Relaxed structures: Si0.625Ge0.375/Si0.90625Sn0.09375 on Si(001)

Each layer is strained to the substrate's lattice, and an alloy is one quasirandom cell.

A superlattice of the two layers (Ge16Si77Sn3), relaxed in r2SCAN:
96
Lattice="7.682 0 0 0 7.682 0 0 0 33.5071" pbc="T T T"
Ge 3.845 0.013 0.673
Si 7.676 0.001 0.687
Si 0.018 3.847 0.679
Ge 3.82 3.834 0.662
Si 1.894 0.002 2.07
Si 5.787 0.026 2.075
Si 1.895 3.842 2.085
Ge 5.787 3.817 2.084
Si 1.909 5.771 3.443
Si 1.903 1.914 3.451
Si 5.777 1.895 3.485
Ge 5.77 5.792 3.492
Si 3.835 1.909 4.803
Si 3.8 5.772 4.828
Si 0.005 1.911 4.865
Si 0.04 5.77 4.871
Ge 3.832 0.004 6.244
Si 0.029 3.844 6.219
Ge 3.807 3.836 6.211
Si 0.008 7.678 6.248
Si 1.893 0.022 7.636
Si 1.892 3.818 7.635
Ge 5.787 3.874 7.629
Si 5.788 7.653 7.632
Si 1.901 1.915 9.003
Ge 5.781 1.895 9.034
Ge 1.929 5.766 9.026
Si 5.754 5.788 9.057
Ge 3.8 1.911 10.421
Si 3.856 5.773 10.428
Ge 0.042 1.912 10.489
Ge 7.666 5.77 10.493
Ge 3.807 3.866 11.848
Si 0.013 0.002 11.918
Si 0.033 3.839 11.884
Ge 3.83 7.658 11.885
Si 5.782 0.022 13.27
Si 1.902 3.85 13.294
Ge 5.782 3.811 13.257
Si 1.902 7.67 13.308
Si 1.919 1.922 14.66
Si 5.763 1.898 14.67
Si 1.912 5.756 14.681
Ge 5.771 5.779 14.676
Si 3.845 1.919 16.03
Si 7.678 1.919 16.037
Si 0.02 5.756 16.078
Si 3.823 5.755 16.053
Si 3.851 0 17.398
Si 7.674 0.007 17.415
Si 3.845 3.833 17.413
Si 7.68 3.826 17.43
Si 1.928 0.008 18.735
Si 1.928 3.824 18.783
Si 5.756 3.838 18.804
Si 5.755 7.675 18.799
Si 1.938 1.885 20.13
Si 1.923 5.787 20.092
Si 5.748 1.914 20.175
Si 5.759 5.758 20.189
Si 0.026 1.889 21.487
Si 0.053 5.778 21.505
Si 3.788 5.778 21.512
Si 3.818 1.89 21.55
Si 0.143 3.819 22.795
Si 3.695 3.85 22.845
Si 0.031 0.008 22.905
Si 3.817 7.656 22.952
Sn 5.782 3.917 24.242
Si 5.789 7.613 24.247
Si 1.894 3.812 24.343
Si 1.901 0.02 24.355
Si 1.812 5.758 25.668
Si 1.914 1.918 25.799
Si 5.894 5.886 25.771
Sn 5.745 1.815 25.917
Si 0.04 5.792 27.204
Sn 3.826 5.785 27.208
Si 0.139 1.912 27.327
Si 3.683 1.906 27.354
Si 0.026 3.873 28.619
Si 3.814 3.764 28.743
Si 0.055 7.667 28.657
Si 3.79 0.085 28.783
Si 5.792 0.023 30.028
Si 5.791 3.825 30.022
Si 1.889 3.861 30.076
Si 1.888 7.671 30.121
Si 1.881 1.931 31.437
Si 5.801 1.926 31.425
Si 5.771 5.763 31.39
Si 1.908 5.759 31.466
Si 3.839 1.924 32.743
Si 0.001 1.925 32.839
Si 3.855 5.764 32.771
Si 7.665 5.763 32.817
